Relaxed point defects in Rb2AsP2 (Fmmm)

Each is one defect in a periodic cell, named by the atoms that it adds and removes. Nearby atoms may have rearranged, and its site needn't be the most stable one. Unless it was free, the lattice is the bulk crystal's, which may come from another functional.

One Rb vacancy (As10P20Rb19, charge -1), relaxed in r2SCAN+rVV10:
49
Lattice="-9.0904 4.8726 7.2825 -9.0904 4.8726 -7.2825 -4.5452 -9.7452 7.2825" pbc="T T T"
Rb -6.783 2.453 -3.651
Rb -11.355 2.431 -3.639
P -11.714 -0.027 -1.109
P -11.005 4.79 -1.075
P -6.486 0.002 -1.042
Rb -13.664 2.736 -0.068
Rb -13.601 7.003 -0.07
Rb -9.094 2.132 0.025
Rb -13.568 -2.711 0.076
Rb -9.144 -2.168 0.075
P -11.011 -4.976 1.025
P -15.581 0.086 1.042
P -11.707 0.099 1.025
P -6.488 -0.027 1.099
P -2.591 0.002 1.099
P -16.22 4.812 1.064
P -11.045 4.919 1.066
As -9.088 -4.883 2.224
As -13.629 0.003 2.228
As -4.54 0.006 2.291
As -9.107 4.839 2.279
As -18.158 4.907 2.275
Rb -6.965 -2.451 3.645
Rb -15.751 -2.429 3.647
Rb -15.909 2.446 3.635
Rb -11.388 2.41 3.635
Rb -6.821 2.436 3.644
As -13.594 -4.889 5.031
As -4.572 -4.838 4.973
As -18.142 -0.04 4.973
As -9.124 0.004 5.026
As -13.629 4.863 5.052
P -11.673 -4.971 6.237
P -6.511 -4.946 6.186
P -20.09 0.022 6.173
P -16.201 0.067 6.183
P -11.042 0.102 6.236
P -7.171 0.083 6.207
P -11.682 4.886 6.241
Rb -9.148 -2.709 7.181
Rb -13.57 -2.169 7.18
Rb -9.076 -7.021 7.328
Rb -13.641 2.146 7.332
Rb -9.076 2.736 7.304
P -16.226 -0.093 8.321
P -11.699 -4.871 8.373
P -11.021 -0.014 8.37
Rb -15.895 -2.447 10.916
Rb -11.358 -2.44 10.912

One As vacancy (As9P20Rb20, charge +1, atomic moments summing to 0.9 μB), relaxed in r2SCAN+rVV10:
49
Lattice="-9.0904 4.8726 7.2825 -9.0904 4.8726 -7.2825 -4.5452 -9.7452 7.2825" pbc="T T T"
Rb -11.363 2.435 -3.624
Rb -6.834 2.432 -3.615
P -10.138 4.841 -1.281
P -11.711 0.027 -1.056
P -6.461 0.062 -1.039
Rb -13.64 -2.721 -0.005
Rb -9.101 -2.162 0.017
Rb -13.637 2.715 0.029
Rb -13.655 7.031 0.023
Rb -9.089 1.915 0.111
P -10.883 4.952 0.739
P -11.065 -4.856 1.09
P -6.455 -0.061 1.101
P -15.599 -0.033 1.084
P -11.719 -0.046 1.088
P -2.569 -0.042 1.092
P -16.214 4.894 1.086
As -9.105 4.776 2.166
As -9.125 -4.902 2.29
As -13.659 0.01 2.284
As -4.51 0.058 2.286
As -18.161 4.867 2.276
Rb -6.816 -2.44 3.648
Rb -6.819 2.446 3.641
Rb -15.88 -2.447 3.674
Rb -11.372 -2.447 3.666
Rb -15.913 2.436 3.686
Rb -11.369 2.428 3.661
As -4.566 -4.887 5.036
As -18.204 0.002 5.048
As -9.069 0.002 5.028
As -13.612 4.844 5.048
P -12.507 -4.903 6.037
P -6.512 -4.85 6.227
P -20.152 -0.025 6.233
P -16.261 -0.031 6.239
P -11.009 -0.023 6.229
P -7.128 -0.016 6.228
P -11.67 4.937 6.238
Rb -9.099 -7.009 7.302
Rb -9.073 -2.708 7.308
Rb -13.626 2.16 7.306
Rb -9.087 2.721 7.271
Rb -13.634 -1.914 7.376
P -11.831 -4.778 8.079
P -16.272 0.03 8.381
P -11.014 0.035 8.372
Rb -15.894 -2.465 10.908
Rb -11.378 -2.456 10.923

One As vacancy (As9P20Rb20, charge -1), relaxed in r2SCAN+rVV10:
49
Lattice="-9.0904 4.8726 7.2825 -9.0904 4.8726 -7.2825 -4.5452 -9.7452 7.2825" pbc="T T T"
Rb -11.422 2.508 -3.559
Rb -6.747 2.511 -3.578
P -6.496 -0.007 -1.082
P -11.313 4.874 -1.121
P -11.649 -0.004 -1.044
Rb -9.081 2.368 -0.257
Rb -13.621 -2.729 0
Rb -9.081 -2.135 0.014
Rb -13.669 7.008 0.028
Rb -13.662 2.727 0.066
P -11.122 4.862 0.987
P -11.023 -4.851 1.098
P -15.545 -0.051 1.103
P -11.655 -0.011 1.098
P -6.523 0.019 1.056
P -2.613 -0.021 1.097
P -16.268 4.917 1.105
As -9.089 4.869 2.081
As -9.053 -4.863 2.256
As -13.601 -0.069 2.303
As -4.583 -0.014 2.257
As -18.217 4.942 2.297
Rb -15.906 2.437 3.624
Rb -11.329 2.481 3.596
Rb -6.852 2.491 3.612
Rb -15.98 -2.515 3.704
Rb -11.303 -2.508 3.724
Rb -6.818 -2.438 3.694
As -18.188 0.019 5.039
As -13.623 4.854 5.039
As -4.511 -4.887 5.06
As -9.121 0.012 5.054
P -11.412 -4.873 6.161
P -6.464 -4.893 6.238
P -20.129 0.018 6.239
P -16.227 0.004 6.205
P -11.071 0.007 6.238
P -7.173 0.022 6.241
P -11.681 4.853 6.238
Rb -13.641 -2.37 7.026
Rb -9.057 -7.009 7.307
Rb -9.063 -2.728 7.347
Rb -13.643 2.134 7.293
Rb -9.103 2.728 7.282
P -11.6 -4.867 8.27
P -16.2 -0.019 8.343
P -11.075 0.006 8.381
Rb -15.866 -2.489 10.894
Rb -11.395 -2.487 10.878

One As vacancy (As9P20Rb20, charge +2, atomic moments summing to 0.4 μB), loosely relaxed in r2SCAN+rVV10:
49
Lattice="-9.0904 4.8726 7.2825 -9.0904 4.8726 -7.2825 -4.5452 -9.7452 7.2825" pbc="T T T"
Rb -11.378 2.413 -3.68
Rb -6.824 2.409 -3.653
P -10.112 4.856 -1.254
P -11.7 0.061 -1.047
P -6.469 0.074 -1.04
Rb -13.628 -2.714 -0.004
Rb -9.089 -2.168 0.011
Rb -13.679 2.711 0.027
Rb -13.687 7.036 0.021
Rb -9.084 1.836 0.153
P -10.887 4.868 0.719
P -11.088 -4.869 1.083
P -15.61 -0.019 1.083
P -11.708 -0.004 1.091
P -6.453 -0.03 1.1
P -2.551 -0.026 1.085
P -16.21 4.882 1.074
As -9.102 4.88 2.159
As -9.14 -4.912 2.266
As -13.662 0.028 2.266
As -4.498 0.057 2.269
As -18.157 4.856 2.26
Rb -15.892 -2.417 3.636
Rb -11.353 -2.42 3.601
Rb -6.815 -2.443 3.626
Rb -15.912 2.439 3.705
Rb -11.378 2.418 3.708
Rb -6.814 2.421 3.669
As -9.075 -0.025 5.045
As -4.559 -4.861 5.051
As -18.212 -0.018 5.055
As -13.604 4.871 5.068
P -12.55 -4.873 6.062
P -6.51 -4.848 6.234
P -16.262 -0.053 6.238
P -11.028 -0.052 6.227
P -20.166 -0.026 6.229
P -7.122 -0.014 6.224
P -11.645 4.926 6.233
Rb -9.043 -7.034 7.305
Rb -9.049 -2.712 7.305
Rb -13.634 2.165 7.296
Rb -9.097 2.714 7.269
Rb -13.645 -1.849 7.415
P -11.825 -4.857 8.052
P -16.274 -0.002 8.38
P -11.018 -0.009 8.366
Rb -15.919 -2.417 10.956
Rb -11.347 -2.418 10.989

One P vacancy (As10P19Rb20, charge +1, atomic moments summing to 0.9 μB), loosely relaxed in r2SCAN+rVV10:
49
Lattice="-9.0904 4.8726 7.2825 -9.0904 4.8726 -7.2825 -4.5452 -9.7452 7.2825" pbc="T T T"
Rb -6.817 2.396 -3.661
Rb -11.335 2.45 -3.617
P -11.739 -0.001 -1.078
P -10.748 4.859 -1.094
P -6.478 0.032 -1.047
Rb -13.661 -2.714 -0.016
Rb -9.121 -2.157 -0.007
Rb -13.634 2.728 -0.01
Rb -13.637 7.016 -0.016
Rb -9.145 1.932 0.079
P -10.983 4.892 1.034
P -11.085 -4.89 1.064
P -15.617 -0.008 1.07
P -11.748 -0.025 1.066
P -6.474 -0.006 1.095
P -2.584 -0.007 1.09
P -16.236 4.88 1.065
As -9.153 -4.88 2.273
As -13.68 0.013 2.269
As -4.527 0.018 2.283
As -18.18 4.858 2.259
Rb -11.371 -2.404 3.61
Rb -6.832 -2.437 3.629
Rb -6.83 2.428 3.64
Rb -11.364 2.45 3.636
Rb -15.865 -2.456 3.681
Rb -15.913 2.451 3.665
As -4.59 -4.871 5.013
As -18.227 -0.014 5.021
As -9.102 0 5.014
As -13.627 4.878 5.041
As -13.05 -4.875 5.65
P -6.531 -4.862 6.211
P -20.174 -0.006 6.207
P -16.285 0.022 6.213
P -11.04 -0.029 6.218
P -7.158 -0.018 6.208
P -11.683 4.885 6.231
Rb -9.09 -7.032 7.306
Rb -9.092 -2.708 7.289
Rb -13.647 2.168 7.297
Rb -9.108 2.706 7.268
Rb -13.699 -1.932 7.358
P -11.928 -4.858 7.657
P -16.306 0.017 8.359
P -11.038 0.018 8.362
As -13.475 -4.892 9.344
Rb -15.9 -2.455 10.908
Rb -11.379 -2.433 10.918

One P vacancy (As10P19Rb20, charge +3), loosely relaxed in r2SCAN+rVV10:
49
Lattice="-9.0904 4.8726 7.2825 -9.0904 4.8726 -7.2825 -4.5452 -9.7452 7.2825" pbc="T T T"
Rb -11.385 2.422 -3.68
Rb -6.802 2.375 -3.69
P -6.468 0.007 -1.06
P -11.744 0.058 -1.062
P -10.624 4.849 -1.096
Rb -13.648 -2.714 -0.018
Rb -9.118 -2.15 -0.001
Rb -13.68 2.736 0.009
Rb -13.673 7.008 -0.036
Rb -9.139 1.859 0.088
P -10.942 4.883 0.972
P -11.083 -4.896 1.053
P -15.62 -0.016 1.058
P -11.759 0.014 1.066
P -6.462 0.035 1.067
P -2.583 0.027 1.076
P -16.239 4.869 1.059
As -9.155 -4.892 2.272
As -13.694 0.014 2.27
As -4.531 0.025 2.269
As -18.177 4.87 2.258
Rb -11.352 -2.39 3.574
Rb -6.836 -2.434 3.616
Rb -6.831 2.421 3.644
Rb -15.908 -2.429 3.651
Rb -15.928 2.446 3.669
Rb -11.406 2.404 3.693
As -4.59 -4.851 5.023
As -18.237 -0.012 5.018
As -9.096 -0.022 5.001
As -13.615 4.883 5.021
As -12.952 -4.878 5.737
P -6.534 -4.863 6.218
P -20.175 -0.003 6.212
P -16.292 0.001 6.213
P -11.025 -0.042 6.219
P -7.167 -0.002 6.212
P -11.691 4.879 6.234
Rb -9.089 -7.015 7.263
Rb -9.088 -2.72 7.293
Rb -13.651 2.152 7.296
Rb -9.116 2.71 7.263
Rb -13.68 -1.876 7.372
P -11.93 -4.888 7.774
P -16.32 -0.022 8.342
P -11.027 -0.02 8.353
As -13.537 -4.871 9.37
Rb -15.934 -2.418 10.943
Rb -11.351 -2.396 10.959

One P vacancy (As10P19Rb20, charge -1), relaxed in r2SCAN+rVV10:
49
Lattice="-9.0904 4.8726 7.2825 -9.0904 4.8726 -7.2825 -4.5452 -9.7452 7.2825" pbc="T T T"
Rb -11.412 2.471 -3.662
Rb -6.944 2.513 -3.647
As -9.22 4.887 -2.539
P -11.017 4.878 -1.151
P -11.675 0.036 -1.053
P -6.539 0.025 -1.103
Rb -8.944 2.345 -0.1
Rb -13.643 -2.727 0.042
Rb -9.095 -2.16 0.038
Rb -13.608 2.763 0.011
Rb -13.605 6.991 0.04
P -6.531 -0.019 1.042
P -2.647 0.012 1.004
P -10.9 4.872 0.983
P -11.018 -4.892 1.089
P -15.568 0.009 1.088
P -11.666 0.034 1.086
P -16.264 4.869 1.088
As -4.579 -0.026 2.213
As -9.075 -4.888 2.297
As -13.617 0.043 2.275
As -18.218 4.883 2.264
Rb -15.963 -2.454 3.622
Rb -11.47 -2.501 3.643
Rb -11.307 2.484 3.614
Rb -6.81 -2.441 3.652
Rb -15.938 2.423 3.654
Rb -6.799 2.422 3.671
As -4.54 -4.876 5.048
As -9.098 -0.05 5.024
As -13.697 4.925 4.962
As -18.142 -0.011 5.067
P -6.492 -4.863 6.229
P -20.102 -0.008 6.234
P -11.05 -0.031 6.202
P -7.163 -0.019 6.232
P -11.752 4.888 6.151
P -16.2 -0.029 6.274
Rb -13.488 -2.34 7.19
Rb -13.651 2.149 7.228
Rb -9.145 -6.986 7.319
Rb -9.116 2.734 7.277
Rb -9.135 -2.762 7.359
P -11.065 0.019 8.344
P -16.194 -0.039 8.412
P -11.493 -4.878 8.622
As -13.528 -4.878 9.57
Rb -15.851 -2.487 10.904
Rb -11.363 -2.439 10.963

One P vacancy (As10P19Rb20, charge +2, atomic moments summing to 0.4 μB), loosely relaxed in r2SCAN+rVV10:
49
Lattice="-9.0904 4.8726 7.2825 -9.0904 4.8726 -7.2825 -4.5452 -9.7452 7.2825" pbc="T T T"
Rb -11.376 2.423 -3.693
Rb -6.811 2.369 -3.69
P -6.484 0.025 -1.053
P -11.724 0.054 -1.07
P -10.639 4.846 -1.101
Rb -13.652 -2.716 -0.019
Rb -9.11 -2.163 -0.006
Rb -13.699 2.727 -0.008
Rb -13.7 7.028 -0.015
Rb -9.113 1.845 0.098
P -10.952 4.866 0.962
P -11.106 -4.893 1.062
P -15.637 -0.003 1.064
P -11.733 0.027 1.065
P -6.474 0.012 1.089
P -2.571 0.015 1.082
P -16.237 4.865 1.053
As -9.159 -4.901 2.248
As -13.686 0.033 2.241
As -18.181 4.859 2.244
As -4.521 0.017 2.263
Rb -15.903 -2.423 3.628
Rb -11.358 -2.383 3.551
Rb -6.838 -2.438 3.604
Rb -15.924 2.447 3.685
Rb -11.397 2.424 3.707
Rb -6.83 2.413 3.651
As -4.586 -4.848 5.034
As -18.233 -0.03 5.031
As -9.102 -0.026 5.026
As -13.62 4.898 5.054
As -12.982 -4.877 5.716
P -6.538 -4.851 6.218
P -20.184 -0.007 6.21
P -16.284 -0.021 6.217
P -11.05 -0.041 6.214
P -7.149 -0.005 6.203
P -11.665 4.879 6.225
Rb -9.063 -7.043 7.301
Rb -9.078 -2.713 7.293
Rb -13.654 2.17 7.287
Rb -9.119 2.713 7.265
Rb -13.68 -1.842 7.37
P -11.921 -4.868 7.742
P -16.295 -0.025 8.357
P -11.044 -0.014 8.352
As -13.53 -4.866 9.37
Rb -15.931 -2.419 10.958
Rb -11.361 -2.408 10.967

One interstitial Rb atom (As10P20Rb21, charge +1), loosely relaxed in r2SCAN+rVV10:
51
Lattice="-9.0904 4.8726 7.2825 -9.0904 4.8726 -7.2825 -4.5452 -9.7452 7.2825" pbc="T T T"
Rb -6.812 2.528 -3.654
Rb -11.341 2.423 -3.628
As -9.177 4.785 -2.185
P -6.44 0.054 -1.152
P -11.682 0.084 -1.049
P -11.117 4.899 -1.005
Rb -9.063 -2.089 -0.899
Rb -13.638 -2.748 -0.001
Rb -9.103 2.17 0.009
Rb -13.645 2.699 0.064
Rb -13.653 7.044 0.1
P -10.966 -4.572 1.032
P -2.576 -0.008 1.038
P -6.443 0.063 0.988
P -15.58 -0.097 1.082
P -11.731 -0.032 1.082
P -11.089 4.816 1.134
P -16.23 4.929 1.173
Rb -9.058 -1.439 2.24
As -4.524 -0.006 2.208
As -9.057 -4.855 2.251
As -13.655 0.018 2.288
As -18.188 4.763 2.338
As -9.138 4.847 2.31
Rb -15.94 -2.509 3.64
Rb -15.804 2.404 3.59
Rb -11.37 2.414 3.699
Rb -6.809 2.395 3.664
Rb -11.752 -2.514 3.818
Rb -6.383 -2.504 3.792
As -18.171 -0.124 4.964
As -13.58 4.932 4.96
As -4.515 -5.013 5.061
As -9.088 0.1 5.16
P -6.469 -4.872 6.232
P -20.096 -0.094 6.206
P -16.232 -0.096 6.18
P -11.657 4.886 6.183
P -11.759 -4.862 6.262
P -11.036 -0.093 6.31
P -7.144 -0.089 6.319
Rb -13.595 2.18 7.196
Rb -9.094 -6.999 7.27
Rb -9.104 -2.774 7.308
Rb -13.702 -2.162 7.384
Rb -9.054 2.738 7.392
P -16.251 0.306 8.29
P -11.741 -4.94 8.396
P -11.051 0.03 8.443
Rb -11.449 -2.521 10.882
Rb -15.928 -2.378 10.891

One interstitial As atom (As11P20Rb20, charge +1), relaxed in r2SCAN+rVV10:
51
Lattice="-9.0904 4.8726 7.2825 -9.0904 4.8726 -7.2825 -4.5452 -9.7452 7.2825" pbc="T T T"
Rb -11.295 2.424 -3.61
Rb -6.836 2.331 -3.542
As -9.09 4.869 -2.241
P -11.039 4.875 -1.059
P -6.336 -0.201 -1.01
P -11.744 0.235 -1.049
Rb -9.886 -2.259 -0.063
Rb -13.587 -2.59 0.022
Rb -9.058 2.131 0.02
Rb -13.67 2.791 0.022
Rb -13.636 6.881 -0.009
As -6.823 -2.444 0.119
P -15.612 -0.029 1.082
P -11.743 0.134 1.095
P -6.327 0.075 1.112
P -2.437 0.308 1.05
P -16.203 4.892 1.081
P -11.038 4.865 1.081
As -9.3 -4.878 2.228
As -4.336 0.003 2.244
As -13.685 0.097 2.282
As -18.133 4.778 2.279
As -9.089 4.873 2.262
Rb -6.819 -2.442 3.591
Rb -11.292 2.433 3.62
Rb -6.819 2.376 3.603
Rb -11.43 -2.426 3.672
Rb -15.892 -2.337 3.74
Rb -15.908 2.438 3.688
As -4.579 -4.848 5.041
As -9.051 -0.036 5.036
As -18.339 -0.031 5.06
As -13.474 4.901 5.06
P -11.686 -4.878 6.223
P -6.516 -4.815 6.23
P -20.295 -0.245 6.226
P -10.978 -0.233 6.23
P -7.116 -0.056 6.229
P -11.52 5.115 6.229
P -16.383 0.194 6.267
Rb -12.84 2.257 7.227
Rb -9.09 -6.885 7.273
Rb -9.053 -2.794 7.303
Rb -13.666 -2.136 7.301
Rb -9.138 2.583 7.3
P -20.296 -0.311 8.33
P -11.686 -4.871 8.363
P -16.393 -0.091 8.389
P -10.983 -0.145 8.375
Rb -15.9 -2.379 10.888
Rb -11.432 -2.436 10.9

One interstitial As atom (As11P20Rb20, charge -1), loosely relaxed in r2SCAN+rVV10:
51
Lattice="-9.0904 4.8726 7.2825 -9.0904 4.8726 -7.2825 -4.5452 -9.7452 7.2825" pbc="T T T"
Rb -6.772 2.513 -3.614
Rb -11.198 2.389 -3.539
As -8.257 0.045 -2.105
P -6.408 -0.44 -0.95
P -11.763 0.069 -1.042
P -11.039 4.93 -0.967
Rb -13.651 -2.727 -0.002
Rb -13.684 2.729 0.027
Rb -13.656 7 0.075
Rb -9.161 -2.186 0.165
Rb -9.134 2.204 0.212
P -16.251 4.864 1.034
P -11.054 -4.937 1.12
P -15.668 -0.101 1.092
P -11.75 -0.038 1.092
P -2.564 0.039 1.117
P -6.476 0.114 1.144
P -11.032 4.903 1.175
As -18.224 4.905 2.167
As -9.102 -4.872 2.318
As -4.501 -0.082 2.318
As -13.702 0.002 2.262
Rb -6.806 -2.411 3.647
Rb -15.92 2.339 3.611
Rb -15.912 -2.463 3.703
Rb -11.413 -2.452 3.653
Rb -11.434 2.486 3.659
Rb -6.817 2.465 3.689
As -9.099 0.003 4.922
As -13.634 -4.85 5.141
As -4.63 -4.883 5.081
As -18.17 -0.071 5.108
As -13.62 4.971 5.093
P -11.075 0.02 6.067
P -6.595 -4.836 6.237
P -7.161 0.026 6.174
P -11.692 -4.818 6.321
P -20.131 0.026 6.262
P -16.234 0.024 6.291
P -11.658 4.79 6.268
Rb -9.104 -2.683 7.231
Rb -9.092 2.703 7.227
Rb -9.141 -7.035 7.341
Rb -13.631 -2.113 7.35
Rb -13.554 2.077 7.395
P -11.049 -0.014 8.207
P -16.237 -0.05 8.426
P -11.674 -4.817 8.462
As -13.622 -4.741 9.651
Rb -15.919 -2.418 10.985
Rb -11.171 -2.312 11.039

One interstitial As atom (As11P20Rb20, charge -3), loosely relaxed in r2SCAN+rVV10:
51
Lattice="-9.0904 4.8726 7.2825 -9.0904 4.8726 -7.2825 -4.5452 -9.7452 7.2825" pbc="T T T"
Rb -11.395 2.445 -3.616
Rb -6.99 2.308 -3.504
As -9.703 -0.011 -2.107
P -6.381 -0.023 -0.995
P -11.676 0.09 -0.961
P -11.021 4.888 -0.997
Rb -13.65 2.615 0.038
Rb -13.628 6.995 0.017
Rb -13.596 -2.577 0.064
Rb -9.068 -2.221 0.236
Rb -9.029 2.197 0.238
P -16.144 4.866 0.899
P -15.522 -0.021 1.095
P -11.016 4.921 1.147
P -11.042 -4.979 1.174
P -6.376 -0.004 1.156
P -2.479 0.024 1.158
P -11.577 -0.008 1.286
As -18.086 4.857 2.132
As -9.099 -5.017 2.38
As -13.54 0.049 2.441
As -4.439 0.024 2.36
Rb -6.81 -2.47 3.62
Rb -6.767 2.469 3.635
Rb -11.355 -2.499 3.677
Rb -15.838 -2.371 3.666
Rb -16.032 2.48 3.719
Rb -11.355 2.495 3.665
As -4.715 -4.882 4.926
As -9.081 0.01 4.88
As -13.631 -4.845 5.103
As -18.222 -0.02 5.086
As -13.514 4.857 5.121
P -7.069 0.006 6.039
P -11.046 0.001 6.093
P -6.596 -4.864 6.165
P -11.682 -4.856 6.293
P -20.141 -0.003 6.3
P -16.266 -0.02 6.27
P -11.559 4.891 6.288
Rb -9.029 -2.687 7.198
Rb -9.05 2.665 7.205
Rb -13.608 -2.108 7.344
Rb -9.013 -7.015 7.359
Rb -13.582 2.147 7.355
P -10.98 0.001 8.235
P -11.65 -4.806 8.443
P -16.249 -0.076 8.431
As -13.605 -4.778 9.625
Rb -15.926 -2.467 11.005
Rb -11.415 -2.39 10.95

One interstitial As atom (As11P20Rb20, charge -2, atomic moments summing to 0.5 μB), loosely relaxed in r2SCAN+rVV10:
51
Lattice="-9.0904 4.8726 7.2825 -9.0904 4.8726 -7.2825 -4.5452 -9.7452 7.2825" pbc="T T T"
Rb -11.401 2.511 -3.626
Rb -6.992 2.307 -3.51
As -9.077 4.853 -2.178
As -9.897 -0.04 -2.101
P -6.404 -0.063 -1.056
P -11.763 0.53 -0.953
P -11.006 5.007 -0.99
Rb -13.564 -2.726 0.046
Rb -13.72 2.837 0.103
Rb -13.614 6.974 0.088
Rb -9.034 -2.204 0.212
Rb -9.029 2.179 0.173
P -16.211 4.909 0.936
P -15.58 -0.218 1.086
P -11.672 -0.208 1.111
P -6.419 0.023 1.082
P -2.497 0.047 1.094
P -11.012 4.827 1.141
P -11.04 -4.893 1.182
As -18.127 4.864 2.202
As -4.469 0.019 2.254
As -13.647 0.225 2.303
As -9.096 -5.046 2.372
Rb -11.321 2.383 3.618
Rb -6.752 2.458 3.647
Rb -6.729 -2.5 3.684
Rb -15.839 -2.382 3.659
Rb -11.385 -2.406 3.666
Rb -16.026 2.452 3.703
As -9.055 -0.008 4.936
As -4.53 -5.069 5.072
As -13.525 4.845 5.074
As -18.159 0.006 5.15
P -7.079 0.034 6.077
P -6.505 -4.653 6.249
P -10.993 -0.012 6.195
P -11.566 4.826 6.236
P -11.66 -4.755 6.264
P -20.099 -0.147 6.327
P -16.215 -0.122 6.33
Rb -9.026 -7.016 7.241
Rb -9.031 -2.701 7.258
Rb -13.58 2.137 7.308
Rb -9.07 2.677 7.251
Rb -13.58 -2.11 7.364
P -11.005 -0.002 8.339
P -11.635 -4.935 8.399
P -16.227 0.016 8.468
As -13.594 -4.753 9.581
Rb -11.364 -2.52 10.968
Rb -15.877 -2.427 11.019

One interstitial P atom (As10P21Rb20, charge +1), loosely relaxed in r2SCAN+rVV10:
51
Lattice="-9.0904 4.8726 7.2825 -9.0904 4.8726 -7.2825 -4.5452 -9.7452 7.2825" pbc="T T T"
Rb -11.336 2.419 -3.567
Rb -6.832 2.503 -3.616
As -9.229 4.897 -2.179
P -6.134 -0.777 -1.254
P -11.739 0.055 -1.066
P -11.185 5.091 -1.007
P -7.278 0.905 -0.638
Rb -9.201 -2.131 -0.073
Rb -13.582 -2.718 -0.023
Rb -13.683 2.72 0.03
Rb -13.727 7.09 0.061
Rb -9.684 2.43 0.197
P -6.464 -0.377 0.894
P -15.629 -0.171 1.043
P -11.094 -4.862 1.085
P -11.752 -0.092 1.069
P -2.528 -0.03 1.065
P -16.193 4.769 1.096
P -11.201 5.111 1.148
As -4.542 0.058 2.117
As -13.696 -0.017 2.244
As -9.146 -4.754 2.262
As -18.124 4.885 2.297
Rb -16.06 2.211 3.457
Rb -11.319 2.329 3.619
Rb -6.868 2.45 3.648
Rb -6.83 -2.45 3.694
Rb -15.95 -2.4 3.699
Rb -11.434 -2.437 3.687
As -4.584 -4.899 5.031
As -18.238 -0.05 5.049
As -13.31 4.851 4.989
As -9.045 -0.075 5.063
P -6.538 -4.854 6.203
P -20.19 0.022 6.221
P -7.096 0.01 6.24
P -16.29 0.059 6.225
P -11.833 -4.834 6.284
P -10.981 0.033 6.254
P -11.476 4.797 6.291
Rb -9.147 -6.94 7.223
Rb -9.133 -2.779 7.29
Rb -13.675 -2.087 7.303
Rb -8.975 2.65 7.328
Rb -13.495 1.814 7.465
P -11.836 -4.917 8.412
P -10.972 -0.107 8.392
P -16.295 0.054 8.357
As -13.777 -4.711 9.608
Rb -11.391 -2.437 10.944
Rb -15.948 -2.274 10.891

One interstitial P atom (As10P21Rb20, charge -1), loosely relaxed in r2SCAN+rVV10:
51
Lattice="-9.0904 4.8726 7.2825 -9.0904 4.8726 -7.2825 -4.5452 -9.7452 7.2825" pbc="T T T"
Rb -11.388 2.401 -3.575
Rb -6.804 2.445 -3.588
P -11.726 -0.115 -1.062
P -11.06 4.876 -1.071
P -6.449 -0.003 -1.03
Rb -9.078 -2.196 -0.122
Rb -9.039 2.18 -0.079
Rb -13.62 -2.703 0.015
Rb -13.739 2.788 -0.028
Rb -13.666 6.99 -0.014
P -11.07 -4.921 1.034
P -11.781 0.437 1.044
P -6.445 -0.033 1.106
P -2.527 0 1.121
P -15.65 0.092 1.096
P -11.066 4.894 1.065
P -16.225 4.867 1.259
P -10.054 -0.037 2.094
As -9.125 -4.91 2.209
As -13.689 -0.102 2.263
As -4.493 -0.025 2.275
As -18.199 4.861 2.406
Rb -7.007 -2.392 3.605
Rb -7.027 2.316 3.596
Rb -15.935 -2.453 3.66
Rb -11.412 -2.483 3.673
Rb -15.865 2.394 3.689
Rb -11.368 2.502 3.731
As -13.646 -4.842 5.043
As -4.606 -4.78 5.044
As -18.224 -0.105 4.981
As -13.584 4.909 5.088
As -9.078 -0.022 5.163
P -11.687 -4.85 6.228
P -6.549 -4.893 6.244
P -20.171 -0.055 6.175
P -16.271 -0.029 6.18
P -11.042 0.002 6.314
P -11.623 4.926 6.262
P -7.166 0.01 6.402
Rb -13.643 -2.131 7.276
Rb -13.615 2.148 7.315
Rb -9.094 -7.019 7.365
Rb -9.114 -2.702 7.391
Rb -9.105 2.684 7.392
P -16.261 -0.05 8.321
P -11.702 -4.852 8.371
P -11.053 -0.014 8.455
As -13.667 -4.832 9.521
Rb -15.912 -2.402 10.94
Rb -11.398 -2.453 10.953

One interstitial P atom (As10P21Rb20, charge -3), loosely relaxed in r2SCAN+rVV10:
51
Lattice="-9.0904 4.8726 7.2825 -9.0904 4.8726 -7.2825 -4.5452 -9.7452 7.2825" pbc="T T T"
Rb -11.291 2.376 -3.581
Rb -6.941 2.273 -3.495
P -9.108 0.001 -1.701
P -6.768 -0.045 -1.059
P -11.364 0.047 -1.049
P -10.999 4.949 -0.994
Rb -13.604 -2.619 0.033
Rb -13.607 2.645 0.001
Rb -13.645 6.947 0.049
Rb -9.102 -2.342 0.323
Rb -9.049 2.342 0.315
P -16.222 4.841 0.916
P -15.628 -0.014 1.088
P -11.496 0.017 1.115
P -6.662 -0.023 1.103
P -2.519 0.009 1.099
P -11.004 4.99 1.15
P -11.062 -5 1.183
As -18.171 4.882 2.099
As -13.538 0.034 2.219
As -4.619 -0.037 2.201
As -9.106 -5.097 2.364
Rb -11.375 -2.451 3.621
Rb -6.75 -2.522 3.645
Rb -15.896 -2.437 3.59
Rb -11.405 2.526 3.638
Rb -6.776 2.454 3.615
Rb -15.977 2.498 3.703
As -9.072 -0.005 4.874
As -13.597 -4.829 5.116
As -18.201 -0.04 5.113
As -4.632 -4.864 5.167
As -13.533 4.867 5.159
P -11.039 0.032 6.062
P -7.109 -0.002 6.065
P -6.685 -4.884 6.229
P -11.489 4.886 6.24
P -11.656 -4.796 6.311
P -20.137 -0.076 6.314
P -16.257 -0.087 6.289
Rb -9.075 -2.692 7.205
Rb -9.081 2.697 7.205
Rb -9.098 -7.124 7.316
Rb -13.603 -2.074 7.324
Rb -13.645 2.224 7.279
P -11.027 0.016 8.195
P -16.244 -0.11 8.436
P -11.635 -4.741 8.462
As -13.594 -4.65 9.639
Rb -15.897 -2.435 11.075
Rb -11.227 -2.274 11.067
